Relaxed point defects in Ca4ZrTi3Ge4O20 (P-1)

Each is one defect in a periodic cell, named by the atoms that it adds and removes. Nearby atoms may have rearranged, and its site needn't be the most stable one. Unless it was free, the lattice is the bulk crystal's, which may come from another functional.

Se in place of one Ti atom (Ca12Ge12O60SeTi8Zr3, charge +1, atomic moments summing to 0.9 μB), loosely relaxed in r2SCAN:
96
Lattice="-6.3004 8.1065 -0.1263 7.1966 2.9324 7.4232 6.5007 5.0734 -7.2727" pbc="T T T"
Zr 6.486 5.078 -7.25
Ge 0.985 10.133 -5.951
O 5.678 6.118 -5.763
Ti 5.073 7.871 -5.427
O 3.204 7.178 -5.148
O 4.407 9.563 -5.042
O 3.94 12.205 -4.875
O 1.813 10.32 -4.412
Ca 5.651 4.976 -3.782
O 1.314 5.643 -3.795
Ti -3.028 10.658 -3.779
O 7.956 5.602 -3.705
Ti 3.604 10.609 -3.66
O 5.583 7.515 -3.523
Ca 1.206 8.19 -3.501
Ca 7.877 8.166 -3.423
O -1.224 10.924 -3.046
O 5.428 10.898 -2.945
O -3.383 9.044 -2.571
O 3.285 9.008 -2.48
O 2.502 3.569 -2.261
Ge -2.329 7.655 -2.342
O 2.848 11.648 -2.3
O 3.7 5.958 -2.209
Ge 4.352 7.619 -2.25
Ge 11.008 7.594 -2.156
O 4.041 14.047 -2.243
Ti 1.825 5.277 -1.888
Ti 2.168 13.374 -1.923
O -0.039 4.629 -1.601
O 6.6 4.618 -1.479
O 1.245 7.016 -1.542
O 7.88 6.99 -1.465
Ge -0.413 11.1 -1.493
O 6.948 12.729 -1.548
Ge 6.254 11.07 -1.402
O 0.706 9.763 -1.257
O 7.386 9.754 -1.156
O -1.568 7.746 -0.762
O 5.094 7.746 -0.661
O 11.76 7.721 -0.571
Ca 2.505 2.381 -0.299
Ca 2.872 10.465 -0.33
Ca 9.569 10.397 -0.219
O -1.903 3.167 -0.098
Zr 0.378 8.057 -0.054
O 4.746 3.124 -0.007
Zr 7.03 8.047 0.047
O 5.119 11.232 -0.044
O 2.656 12.975 0.015
O 2.309 4.903 0.053
O 9.362 12.923 0.132
Ca 4.551 5.635 0.299
Ca -2.112 5.687 0.283
Ca 4.879 13.736 0.313
O -4.365 8.397 0.57
O 2.284 8.388 0.716
O 8.964 8.319 0.771
O 0.037 6.37 1.174
O 7.063 14.386 1.192
O 6.691 6.354 1.28
Ge 1.168 5.042 1.408
O 0.449 3.42 1.53
Ge 7.823 5.024 1.498
O -0.481 9.124 1.473
O 0.786 11.518 1.522
O 6.157 9.091 1.552
O 7.468 11.448 1.609
Ti -1.065 10.824 1.794
Ti 5.596 10.822 1.903
O 3.36 2.068 2.242
Ge -3.624 8.525 2.161
O 3.707 10.169 2.234
O 4.53 4.477 2.3
Ge 3.083 8.51 2.27
Ge 9.73 8.461 2.347
O 4.924 12.535 2.278
O 4.124 7.116 2.513
O 10.798 7.073 2.585
O 1.975 5.234 2.964
O 8.644 5.222 3.046
Ca -0.526 7.947 3.428
Ca 6.247 7.866 3.477
Ti 3.802 5.478 3.633
O 1.835 8.578 3.582
O -0.565 10.524 3.713
O 6.093 10.44 3.815
Ca 1.711 11.249 3.841
O 5.569 5.787 4.425
O 3.457 3.93 4.882
O 2.951 6.576 5.096
O 4.192 8.898 5.123
Se 2.352 8.249 5.414
O 1.779 9.948 5.756
Ge 6.418 5.953 5.96
O 7.523 4.59 6.158

Se in place of one Ti atom (Ca12Ge12O60SeTi8Zr3, charge +2), loosely relaxed in HSE06:
96
Lattice="-6.3004 8.1065 -0.1263 7.1966 2.9324 7.4232 6.5007 5.0734 -7.2727" pbc="T T T"
Zr 6.459 5.097 -7.214
Ge 0.95 10.144 -5.984
O 5.683 6.12 -5.758
Ti 5.073 7.893 -5.407
O 3.225 7.165 -5.156
O 4.443 9.571 -5.02
O 3.936 12.22 -4.867
O 1.874 10.31 -4.51
Ca 5.635 4.982 -3.763
O 1.323 5.658 -3.78
O 7.956 5.602 -3.698
Ti 3.613 10.636 -3.655
Ti 3.261 2.547 -3.631
O 5.574 7.513 -3.523
Ca 1.202 8.2 -3.496
Ca 7.877 8.163 -3.415
O -1.245 10.917 -3.024
O 5.439 10.975 -2.911
O -3.409 9.02 -2.561
O 3.305 9.021 -2.489
O 2.499 3.567 -2.254
Ge -2.366 7.635 -2.327
O 2.826 11.641 -2.324
O 3.69 5.972 -2.199
Ge 4.351 7.622 -2.248
Ge 11.004 7.592 -2.157
O 4.018 14.063 -2.227
Ti 1.824 5.276 -1.881
Ti 8.455 5.271 -1.795
O -0.024 4.606 -1.606
O 7.102 12.727 -1.561
O 6.598 4.601 -1.482
O 1.257 7.014 -1.532
O 7.872 6.979 -1.456
Ge -0.418 11.093 -1.486
Ge 6.3 11.086 -1.392
O 0.69 9.754 -1.249
O 7.396 9.753 -1.15
O -1.563 7.692 -0.776
O 5.101 7.746 -0.668
O 11.776 7.708 -0.587
Ca 2.893 10.45 -0.352
Ca 2.494 2.394 -0.283
Ca 9.597 10.343 -0.244
O -1.902 3.177 -0.085
Zr 0.378 8.04 -0.065
O 4.751 3.12 0.005
Zr 7.026 8.047 0.049
O 5.171 11.29 -0.046
O 2.629 12.95 0.013
O 9.273 12.99 -0.004
O 2.303 4.909 0.06
Ca 4.559 5.629 0.273
Ca -2.109 5.688 0.317
Ca 4.817 13.777 0.376
O -4.389 8.399 0.579
O 8.952 8.318 0.79
O 2.231 8.403 0.787
O 0.049 6.374 1.176
O 7.037 14.392 1.189
O 6.704 6.359 1.278
Ge 1.173 5.047 1.42
O 0.447 3.435 1.55
Ge 7.814 5.016 1.503
O -0.495 9.125 1.457
O 6.162 9.116 1.533
O 0.748 11.537 1.56
O 7.465 11.465 1.615
Ti -1.064 10.793 1.784
Ti 5.586 10.826 1.909
O 3.365 2.055 2.239
Ge -3.639 8.526 2.163
O 3.709 10.16 2.237
O 4.523 4.494 2.303
Ge 3.081 8.515 2.305
O 4.922 12.526 2.311
Ge 9.725 8.468 2.359
O 4.12 7.132 2.542
O 10.775 7.072 2.607
O 1.989 5.242 2.971
O 8.65 5.207 3.038
Ca 6.281 7.847 3.444
Ca -0.523 7.959 3.411
Ti 3.825 5.461 3.588
O 1.886 8.577 3.69
O -0.581 10.507 3.709
O 6.036 10.381 3.825
Ca 1.684 11.271 3.869
O 5.533 5.819 4.452
O 3.478 3.947 4.882
O 2.909 6.682 5.141
O 4.057 8.896 5.2
Se 2.34 8.245 5.457
O 1.786 9.828 5.796
Ge 6.408 5.954 5.968
O 7.486 4.566 6.155

Se in place of one Ti atom (Ca12Ge12O60SeTi8Zr3, charge +1, atomic moments summing to 0.9 μB), loosely relaxed in HSE06:
96
Lattice="-6.3004 8.1065 -0.1263 7.1966 2.9324 7.4232 6.5007 5.0734 -7.2727" pbc="T T T"
Zr 6.483 5.078 -7.247
O -0.119 11.461 -6.232
Ge 0.992 10.139 -5.95
O 5.676 6.125 -5.771
Ti 5.071 7.874 -5.425
O 3.218 7.161 -5.144
O 4.403 9.561 -5.035
O 3.926 12.21 -4.872
O 1.822 10.308 -4.414
Ca 5.651 4.974 -3.787
O 1.316 5.645 -3.787
Ti -3.031 10.655 -3.775
O 7.963 5.607 -3.702
Ti 3.605 10.61 -3.661
O 5.572 7.508 -3.527
Ca 1.205 8.187 -3.49
Ca 7.874 8.166 -3.413
O -1.24 10.933 -3.034
O 5.42 10.91 -2.937
O -3.374 9.034 -2.578
O 3.3 9.005 -2.484
O 2.498 3.571 -2.267
Ge -2.323 7.649 -2.342
O 2.851 11.651 -2.31
O 3.683 5.969 -2.207
Ge 4.355 7.613 -2.246
Ge 11.018 7.594 -2.156
O 4.029 14.064 -2.243
Ti 1.82 5.274 -1.887
Ti 2.168 13.374 -1.926
O -0.031 4.608 -1.605
O 6.973 12.712 -1.568
O 6.614 4.599 -1.488
O 1.24 7.004 -1.531
O 7.881 6.98 -1.457
Ge -0.414 11.097 -1.495
Ge 6.255 11.071 -1.404
O 0.693 9.758 -1.252
O 7.372 9.749 -1.154
O -1.554 7.728 -0.771
O 5.109 7.729 -0.669
O 11.78 7.701 -0.582
Ca 2.511 2.381 -0.31
Ca 2.88 10.465 -0.343
Ca 9.566 10.401 -0.226
O -1.899 3.165 -0.096
Zr 0.376 8.053 -0.056
O 4.757 3.127 -0.005
Zr 7.03 8.048 0.046
O 5.131 11.236 -0.044
O 2.648 12.974 0.012
O 2.3 4.898 0.053
O 9.352 12.928 0.126
Ca 4.549 5.636 0.306
Ca -2.116 5.685 0.297
Ca 4.878 13.735 0.326
O -4.385 8.413 0.577
O 2.265 8.405 0.728
O 8.946 8.335 0.782
O 0.052 6.375 1.172
O 6.707 6.358 1.274
Ge 1.168 5.042 1.41
O 0.435 3.437 1.547
Ge 7.825 5.023 1.498
O -0.479 9.131 1.465
O 6.162 9.105 1.541
O 0.771 11.535 1.529
O 7.458 11.469 1.614
Ti -1.062 10.82 1.793
Ti 5.601 10.827 1.9
O 3.374 2.053 2.241
Ge -3.631 8.527 2.157
O 3.722 10.159 2.236
O 4.533 4.476 2.306
Ge 3.082 8.515 2.267
O 4.923 12.534 2.289
Ge 9.719 8.463 2.35
O 4.11 7.12 2.518
O 10.78 7.076 2.594
O 1.989 5.224 2.954
O 8.657 5.21 3.034
Ca -0.526 7.946 3.418
Ca 6.246 7.873 3.468
Ti 3.809 5.472 3.623
O 1.856 8.583 3.599
O -0.571 10.517 3.706
O 6.086 10.441 3.808
Ca 1.707 11.258 3.845
O 5.559 5.804 4.433
O 3.474 3.929 4.877
O 2.954 6.584 5.086
O 4.166 8.913 5.121
Se 2.352 8.249 5.413
O 1.778 9.936 5.758
Ge 6.413 5.948 5.961
O 7.51 4.585 6.167

Se in place of one Ti atom (Ca12Ge12O60SeTi8Zr3), loosely relaxed in HSE06:
96
Lattice="-6.3004 8.1065 -0.1263 7.1966 2.9324 7.4232 6.5007 5.0734 -7.2727" pbc="T T T"
Zr 6.464 5.104 -7.208
O -0.088 11.489 -6.186
Ge 1.015 10.152 -5.895
O 5.648 6.127 -5.758
Ti 5.051 7.896 -5.412
O 3.212 7.178 -5.123
O 4.378 9.551 -5.025
O 3.906 12.186 -4.865
O 1.78 10.292 -4.32
Ca 5.659 4.977 -3.787
O 1.321 5.648 -3.796
O 7.965 5.604 -3.719
Ti 3.582 10.596 -3.626
O 5.569 7.506 -3.516
Ca 1.188 8.178 -3.455
Ca 7.89 8.159 -3.431
O -1.232 10.944 -3.06
O 5.39 10.84 -2.95
O -3.367 9.069 -2.589
O 3.284 8.985 -2.461
O 2.492 3.572 -2.295
Ge -2.324 7.688 -2.35
O 2.86 11.646 -2.283
O 4.012 14.051 -2.299
O 3.683 5.961 -2.195
Ge 4.353 7.604 -2.235
Ge 11.038 7.564 -2.182
Ti 1.813 5.276 -1.887
Ti 2.183 13.385 -1.942
O -0.048 4.618 -1.622
O 6.639 4.582 -1.511
O 1.236 6.987 -1.512
O 7.866 6.98 -1.467
Ge -0.409 11.09 -1.517
O 6.665 12.775 -1.494
Ge 6.17 11.093 -1.392
O 0.675 9.73 -1.277
O 7.34 9.796 -1.146
O -1.57 7.708 -0.775
O 5.111 7.718 -0.659
O 11.808 7.652 -0.607
Ca 2.528 2.374 -0.342
Ca 2.811 10.476 -0.312
Ca 9.525 10.497 -0.2
O -1.893 3.167 -0.096
O 4.758 3.116 -0.042
O 2.29 4.864 0.044
Zr 0.355 8.063 -0.014
Zr 7.04 8.076 0.023
O 5.046 11.118 -0.012
O 2.686 13.008 -0.014
Ca 4.984 13.639 0.226
Ca -2.126 5.68 0.327
O 9.413 12.955 0.262
Ca 4.538 5.64 0.353
O -4.377 8.414 0.566
O 2.274 8.398 0.731
O 8.95 8.377 0.77
O 0.053 6.358 1.181
O 6.733 6.371 1.25
Ge 1.175 5.027 1.411
Ge 7.848 5.033 1.457
O -0.472 9.102 1.465
O 0.835 11.52 1.472
O 0.415 3.436 1.569
O 6.182 9.093 1.555
O 7.426 11.493 1.626
Ti 5.228 2.774 1.914
Ti 5.592 10.809 1.898
Ge -3.62 8.524 2.145
O 3.375 2.047 2.215
O 4.616 4.426 2.264
Ge 3.096 8.508 2.268
Ge 9.725 8.476 2.339
O 3.724 10.155 2.266
O 4.927 12.535 2.271
O 4.124 7.111 2.505
O 10.791 7.096 2.582
O 2.011 5.195 2.939
O 8.668 5.23 3.001
Ca 6.296 7.801 3.422
Ca -0.546 7.94 3.437
O 1.859 8.629 3.591
Ti 3.786 5.501 3.745
Ti 10.48 5.511 3.731
O -0.541 10.496 3.691
O 6.082 10.417 3.819
Ca 1.681 11.329 3.811
O 5.679 5.712 4.376
O 3.461 3.847 4.86
O 3.18 6.42 5.08
O 4.085 8.975 5.112
Se 2.345 8.454 5.393
O 1.794 10.044 5.722
Ge 6.414 5.948 5.952
O 7.526 4.608 6.218

Ta in place of one Zr atom (Ca24Ge24O120TaTi18Zr5, charge +1), relaxed in r2SCAN:
192
Lattice="-13.3318 0.0671 -0.1845 -5.7697 11.0725 7.2047 -0.696 2.141 -14.6959" pbc="T T T"
O -12.192 2.496 -14.166
O -5.42 2.471 -14.086
O -8.215 3.229 -13.284
O -1.496 3.165 -13.27
Ti -15.474 5.012 -13.036
Ti -8.8 4.958 -12.949
O -10.698 4.267 -12.677
Ge -11.376 2.627 -12.586
Ge -4.681 2.585 -12.495
O -3.974 4.223 -12.535
Ca -8.214 2.054 -11.33
O -12.596 2.738 -11.312
Ca -1.555 2.031 -11.224
O -5.907 2.702 -11.222
O -14.959 4.627 -11.153
O -8.295 4.61 -11.041
Ca -12.653 5.302 -11.014
Ca -5.995 5.262 -10.922
O -15.118 8.034 -10.549
O -8.434 7.998 -10.459
O -10.576 6.109 -9.993
O -3.9 6.076 -9.912
Ge -9.516 4.715 -9.758
O -11.013 8.756 -9.81
O -10.194 3.066 -9.732
Ge -2.848 4.673 -9.675
O -4.366 8.725 -9.709
O -3.516 3.024 -9.64
Ti -12.063 2.393 -9.392
Ti -5.393 2.355 -9.306
O -13.934 1.756 -9.093
O -12.644 4.123 -9.062
O -13.566 9.823 -9.123
O -7.262 1.718 -9.004
O -5.968 4.088 -8.969
Ge -14.288 8.202 -9
O -6.884 9.791 -9.024
Ge -7.619 8.17 -8.908
O -13.165 6.869 -8.775
O -6.492 6.84 -8.676
O -15.428 4.867 -8.278
O -8.76 4.833 -8.175
Ca -10.998 7.558 -7.847
Ca -4.327 7.511 -7.738
O -15.432 8.343 -7.647
O -8.765 8.318 -7.557
O -17.858 10.127 -7.59
O -11.57 2.005 -7.456
Zr -6.828 5.136 -7.459
Zr -13.498 5.172 -7.549
O -11.203 10.074 -7.486
O -4.902 1.969 -7.364
Ca -15.614 10.853 -7.297
Ca -9.333 2.754 -7.161
Ca -8.977 10.818 -7.207
Ca -2.663 2.72 -7.068
O -11.567 5.481 -6.835
O -4.895 5.437 -6.74
O -13.464 11.549 -6.362
O -13.829 3.476 -6.328
O -6.756 11.574 -6.336
O -7.159 3.442 -6.235
Ge -12.709 2.14 -6.096
Ge -12.344 10.213 -6.129
Ge -5.665 10.194 -6.055
Ge -6.037 2.105 -6.002
O -14.362 6.224 -6.042
O -7.68 6.204 -5.955
O -13.073 8.598 -6.01
O -6.412 8.595 -5.936
Ti -14.941 7.954 -5.7
Ti -8.281 7.925 -5.613
O -16.816 7.284 -5.382
O -10.146 7.253 -5.286
O -15.621 9.673 -5.328
O -9.315 1.565 -5.192
Ge -10.82 5.6 -5.248
Ge -4.147 5.561 -5.152
O -8.933 9.652 -5.243
O -16.08 12.312 -5.18
O -2.637 1.528 -5.096
O -9.374 12.276 -5.065
O -9.759 4.206 -5.015
O -3.084 4.166 -4.917
O -18.214 10.451 -4.681
O -11.519 10.39 -4.584
O -11.895 2.31 -4.541
O -5.214 2.275 -4.451
Ca -14.337 5.044 -4.08
Ca -7.674 5.016 -3.996
O -12.044 5.697 -3.968
Ti -16.388 10.712 -3.952
O -5.378 5.666 -3.88
Ti -9.714 10.672 -3.855
Ti -10.084 2.609 -3.822
O -14.421 7.615 -3.796
Ti -3.411 2.569 -3.724
O -7.755 7.583 -3.708
Ca -12.124 8.264 -3.68
Ca -5.462 8.237 -3.596
O -14.585 11.006 -3.225
O -8.279 2.891 -3.093
O -7.903 10.972 -3.135
O -1.585 2.83 -2.995
O -16.714 9.115 -2.76
O -10.039 9.075 -2.661
O -10.425 1.005 -2.611
O -17.162 11.752 -2.58
O -3.719 0.969 -2.496
Ge -15.651 7.72 -2.524
O -10.483 11.716 -2.484
O -10.865 3.629 -2.434
O -9.653 6.028 -2.39
Ge -8.979 7.68 -2.428
O -4.178 3.608 -2.348
O -2.983 5.997 -2.294
Ti -11.518 5.356 -2.063
Ti -4.858 5.326 -1.975
O -13.386 4.685 -1.74
O -6.726 4.683 -1.666
O -12.119 7.076 -1.721
Ge -13.761 11.175 -1.675
Ge -14.133 3.086 -1.621
O -5.437 7.057 -1.634
Ge -7.09 11.14 -1.58
Ge -7.455 3.068 -1.547
O -12.639 9.839 -1.442
O -13.043 1.704 -1.342
O -6.334 1.731 -1.314
O -5.97 9.804 -1.348
O -14.904 7.844 -0.936
O -8.231 7.8 -0.842
Ca -17.135 10.561 -0.608
Ca -10.82 2.461 -0.47
Ca -10.465 10.526 -0.516
Ca -4.185 2.428 -0.379
O -14.897 11.312 -0.312
O -8.596 3.206 -0.191
Zr -12.971 8.144 -0.218
O -8.228 11.276 -0.22
Zr -6.667 0.034 -0.093
O -1.94 3.153 -0.086
O -11.033 4.962 -0.119
Zr -6.3 8.108 -0.127
Ta -0.001 0 0.001
O -4.367 4.938 -0.029
Ca -15.471 5.77 0.062
Ca -8.8 5.722 0.171
O -11.039 8.448 0.499
O -4.371 8.414 0.602
O -13.306 6.441 1
O -6.633 6.411 1.099
Ge -12.18 5.11 1.231
O -12.916 3.49 1.348
Ge -5.51 5.078 1.324
O -13.83 9.193 1.292
O -12.537 11.562 1.327
O -6.232 3.458 1.447
O -7.155 9.158 1.386
O -5.865 11.525 1.418
Ti -14.405 10.926 1.629
Ti -7.736 10.888 1.716
O -15.433 4.556 2.032
Ge -16.951 8.608 1.999
O -16.282 10.257 1.963
O -8.786 4.524 2.134
Ge -10.283 8.566 2.082
O -9.605 10.215 2.056
O -15.899 7.206 2.236
O -9.223 7.171 2.316
O -11.364 5.282 2.783
O -4.681 5.246 2.873
Ca -13.803 8.018 3.246
Ca -7.146 7.979 3.338
O -11.504 8.67 3.365
Ti -9.551 5.57 3.51
O -4.84 8.654 3.478
O -13.891 10.579 3.545
Ti -2.885 5.536 3.602
O -7.204 10.542 3.636
Ca -18.246 11.253 3.551
Ca -11.585 11.227 3.654
Ge -15.117 10.696 4.819
O -15.825 9.058 4.859
Ge -8.423 10.654 4.91
O -9.101 9.014 5.001
Ti -10.999 8.323 5.273
Ti -4.324 8.269 5.36
O -18.303 10.116 5.594
O -11.584 10.051 5.607
O -14.379 10.81 6.41
O -7.607 10.785 6.49

Ta in place of one Zr atom (Ca12Ge12O60TaTi9Zr2, charge +1), loosely relaxed in HSE06:
96
Lattice="-6.3004 8.1065 -0.1263 7.1966 2.9324 7.4232 6.5007 5.0734 -7.2727" pbc="T T T"
O -0.082 11.545 -6.245
Ge 1.004 10.166 -5.964
O 5.708 6.099 -5.857
Ti 5.047 7.887 -5.424
O 3.228 7.138 -5.127
O 4.396 9.551 -5.051
O 3.914 12.208 -4.891
O 1.811 10.328 -4.418
Ca 5.651 4.962 -3.817
O 1.297 5.632 -3.781
Ti -3.048 10.642 -3.764
O 7.965 5.614 -3.69
Ti 3.607 10.623 -3.655
O 5.557 7.471 -3.545
Ca 1.196 8.201 -3.489
Ca 7.865 8.165 -3.393
O -1.25 10.946 -3.031
O 5.409 10.91 -2.945
O -3.371 9.041 -2.568
O 3.303 9.001 -2.496
O 2.475 3.561 -2.261
Ge 4.347 7.601 -2.252
Ge -2.305 7.659 -2.336
O 2.857 11.656 -2.314
O 3.665 5.963 -2.195
O 4.05 14.068 -2.164
Ge 11.042 7.587 -2.141
Ti 1.812 5.276 -1.879
Ti 8.459 5.267 -1.771
O -0.045 4.596 -1.567
O 6.622 4.596 -1.496
O 1.212 6.993 -1.535
Ge -0.418 11.1 -1.494
O 6.987 12.674 -1.534
O 7.878 6.976 -1.447
Ge 6.239 11.073 -1.401
O 0.692 9.762 -1.257
O 7.344 9.73 -1.165
O -1.555 7.765 -0.754
O 5.108 7.716 -0.677
O 11.864 7.714 -0.571
Ca 2.523 2.395 -0.295
Ca 2.874 10.459 -0.34
Ca 9.521 10.421 -0.24
O -1.934 3.152 -0.088
O 4.758 3.138 -0.002
Zr 0.377 8.066 -0.039
O 5.109 11.218 -0.042
O 2.641 12.969 0.026
Ta 7.396 16.107 0.022
O 2.29 4.89 0.065
Zr 7.021 8.042 0.061
O 9.333 12.957 0.111
Ca -2.123 5.688 0.262
Ca 4.878 13.711 0.314
Ca 4.526 5.649 0.36
O -4.471 8.395 0.595
O 2.29 8.394 0.7
O 8.954 8.344 0.776
O 0.054 6.379 1.186
O 6.706 6.347 1.279
Ge 1.159 5.036 1.423
Ge 7.817 5.009 1.518
O -0.48 9.134 1.47
O 0.775 11.514 1.523
O 0.41 3.436 1.557
O 6.189 9.116 1.557
O 7.445 11.511 1.589
Ti -1.061 10.841 1.795
Ti 5.586 10.831 1.901
O 3.348 2.041 2.187
Ge -3.645 8.522 2.164
O 3.737 10.145 2.216
O 4.539 4.454 2.336
Ge 3.05 8.509 2.275
O 4.926 12.548 2.284
Ge 9.703 8.45 2.358
O 4.094 7.109 2.519
O 10.77 7.069 2.592
O 1.988 5.199 2.968
O 8.649 5.164 3.054
Ca -0.468 7.946 3.417
Ca 6.202 7.907 3.509
O 1.841 8.64 3.568
Ti 3.792 5.487 3.676
O -0.569 10.496 3.713
O 6.101 10.476 3.805
Ca 1.743 11.151 3.846
O 5.586 5.783 4.44
O 3.483 3.902 4.913
O 3 6.559 5.073
O 4.171 8.969 5.149
Ti 2.352 8.223 5.447
O 1.689 10.01 5.88
Ge 6.394 5.941 5.986
O 7.479 4.561 6.268

Ta in place of one Zr atom (Ca12Ge12O60TaTi9Zr2, atomic moments summing to 0.9 μB), loosely relaxed in HSE06:
96
Lattice="-6.3004 8.1065 -0.1263 7.1966 2.9324 7.4232 6.5007 5.0734 -7.2727" pbc="T T T"
O -0.088 11.527 -6.259
Ge 1.009 10.167 -5.961
O 5.702 6.037 -5.855
Ti 5.056 7.865 -5.433
O 3.091 7.164 -5.122
O 4.396 9.623 -5.037
O 3.923 12.222 -4.893
O 1.797 10.334 -4.408
Ca 5.634 4.998 -3.795
O 1.269 5.583 -3.777
O 7.961 5.605 -3.692
Ti 3.627 10.598 -3.683
Ti 3.249 2.542 -3.625
O 5.604 7.469 -3.472
Ca 1.243 8.166 -3.537
Ca 7.849 8.161 -3.417
O -1.254 10.956 -3.028
O 5.416 10.926 -2.93
O -3.369 9.035 -2.571
O 3.312 9.003 -2.487
Ge -2.297 7.66 -2.335
O 2.848 11.669 -2.307
O 2.469 3.551 -2.238
O 3.656 5.966 -2.2
Ge 4.364 7.601 -2.24
O 4.048 14.064 -2.162
Ge 11.034 7.582 -2.146
Ti 1.814 5.282 -1.88
Ti 2.161 13.355 -1.903
O -0.04 4.596 -1.561
O 1.207 7.005 -1.556
O 6.608 4.601 -1.478
O 7.875 6.975 -1.453
Ge -0.427 11.102 -1.489
O 6.997 12.674 -1.53
Ge 6.244 11.077 -1.391
O 7.348 9.735 -1.151
O 0.688 9.772 -1.245
O -1.547 7.756 -0.753
O 5.089 7.721 -0.642
O 11.866 7.704 -0.584
Ca 2.878 10.456 -0.362
Ca 2.461 2.439 -0.23
O -1.98 3.152 -0.152
Ca 9.53 10.416 -0.196
Zr 0.381 8.062 -0.051
O 4.742 3.132 -0.001
Zr 7.022 8.029 0.045
O 5.109 11.227 -0.037
O 2.64 12.966 0.036
O 2.325 4.947 0.054
Ta 13.692 8.007 0.149
O 9.337 12.966 0.111
Ca -2.101 5.658 0.251
Ca 4.866 13.728 0.328
Ca 4.541 5.65 0.356
O -4.47 8.393 0.591
O 2.287 8.399 0.696
O 8.948 8.285 0.768
O 0.072 6.38 1.179
O 6.701 6.345 1.284
Ge 1.185 5.037 1.415
O 0.55 3.408 1.518
Ge 7.815 5.01 1.522
O -0.47 9.134 1.464
O 0.767 11.519 1.528
O 6.206 9.123 1.554
O 7.439 11.516 1.576
Ti -1.066 10.834 1.792
Ti 5.589 10.833 1.902
O 3.358 2.031 2.194
Ge -3.65 8.517 2.163
O 3.742 10.143 2.219
O 4.526 4.447 2.329
Ge 3.049 8.511 2.269
O 4.923 12.549 2.293
Ge 9.678 8.451 2.358
O 4.098 7.116 2.517
O 10.755 7.07 2.607
O 1.995 5.241 2.972
O 8.646 5.163 3.061
Ca -0.465 7.938 3.41
Ca 6.195 7.911 3.506
O 1.842 8.636 3.564
Ti 3.792 5.487 3.677
O -0.57 10.491 3.712
O 6.11 10.482 3.804
Ca 1.744 11.151 3.853
O 5.604 5.783 4.401
O 3.484 3.901 4.906
O 3.013 6.553 5.083
O 4.18 8.969 5.139
Ti 2.361 8.22 5.45
O 1.7 9.999 5.87
Ge 6.376 5.947 5.97
O 7.461 4.558 6.25

Sb in place of one Ti atom (Ca12Ge12O60SbTi8Zr3, charge +1), loosely relaxed in r2SCAN:
96
Lattice="-6.3004 8.1065 -0.1263 7.1966 2.9324 7.4232 6.5007 5.0734 -7.2727" pbc="T T T"
Zr 6.483 5.088 -7.255
O -0.146 11.493 -6.174
Ge 0.978 10.164 -5.938
O 5.632 6.134 -5.769
Ti 5.039 7.87 -5.428
O 3.173 7.188 -5.123
O 4.376 9.574 -5.053
O 3.944 12.207 -4.871
O 1.8 10.334 -4.393
Ca 5.658 4.939 -3.815
O 1.309 5.637 -3.778
O 7.951 5.605 -3.703
Ti 3.61 10.613 -3.665
O 5.556 7.508 -3.529
Ca 1.209 8.206 -3.493
Ca 7.83 8.108 -3.427
O -1.232 10.919 -3.043
O 5.417 10.887 -2.935
O -3.378 9.047 -2.566
O 3.278 9.008 -2.477
O 2.489 3.57 -2.255
Ge -2.313 7.656 -2.334
O 2.836 11.648 -2.297
O 4.045 14.027 -2.254
O 3.693 5.956 -2.185
Ge 4.341 7.621 -2.241
Ge 11.023 7.56 -2.156
Ti 1.826 5.274 -1.88
Ti 2.164 13.359 -1.912
O -0.061 4.648 -1.575
O 6.586 4.618 -1.472
O 1.233 7.011 -1.539
O 7.888 6.984 -1.456
Ge -0.41 11.089 -1.497
O 6.971 12.687 -1.521
Ge 6.244 11.069 -1.389
O 0.714 9.76 -1.26
O 7.37 9.742 -1.15
O 5.098 7.742 -0.66
O -1.559 7.784 -0.749
O 11.758 7.7 -0.571
Ca 2.515 2.361 -0.306
Ca 2.875 10.459 -0.332
O -1.952 3.176 -0.103
Zr 0.384 8.058 -0.052
Ca 9.471 10.478 -0.116
O 4.751 3.109 -0.006
O 5.106 11.215 -0.031
O 2.658 12.97 0.018
O 2.316 4.895 0.069
Zr 7.03 8.039 0.056
O 9.313 12.971 0.12
Ca 4.589 5.6 0.234
Ca -2.148 5.713 0.27
Ca 4.889 13.725 0.318
O -4.374 8.398 0.585
O 2.306 8.379 0.686
O 8.961 8.334 0.778
O 0.047 6.375 1.194
O 6.693 6.336 1.263
Ge 1.159 5.032 1.401
O 0.426 3.424 1.54
Ge 7.819 5.01 1.502
O -0.48 9.121 1.485
O 0.792 11.499 1.508
O 6.175 9.094 1.57
O 7.48 11.46 1.587
Ti -1.059 10.817 1.791
Ti 5.6 10.825 1.899
O 3.363 2.067 2.248
Ge -3.62 8.525 2.171
O 3.719 10.158 2.242
O 4.525 4.492 2.266
Ge 3.041 8.518 2.27
O 4.93 12.538 2.284
Ge 9.719 8.456 2.357
O 4.119 7.115 2.52
O 10.784 7.07 2.592
O 1.934 5.21 3.001
O 8.646 5.19 3.049
Ca -0.476 7.921 3.433
Ca 6.232 7.968 3.541
O 1.821 8.567 3.548
Sb 3.779 5.503 3.695
O -0.557 10.544 3.712
Ti 4.154 13.572 3.652
O 6.114 10.474 3.816
Ca 1.738 11.191 3.827
O 5.623 5.794 4.391
O 3.444 3.888 4.867
O 3.035 6.512 5.126
O 4.2 8.94 5.139
Ti 2.322 8.297 5.47
O 1.742 9.991 5.776
Ge 6.403 5.973 5.989
O 7.514 4.629 6.196
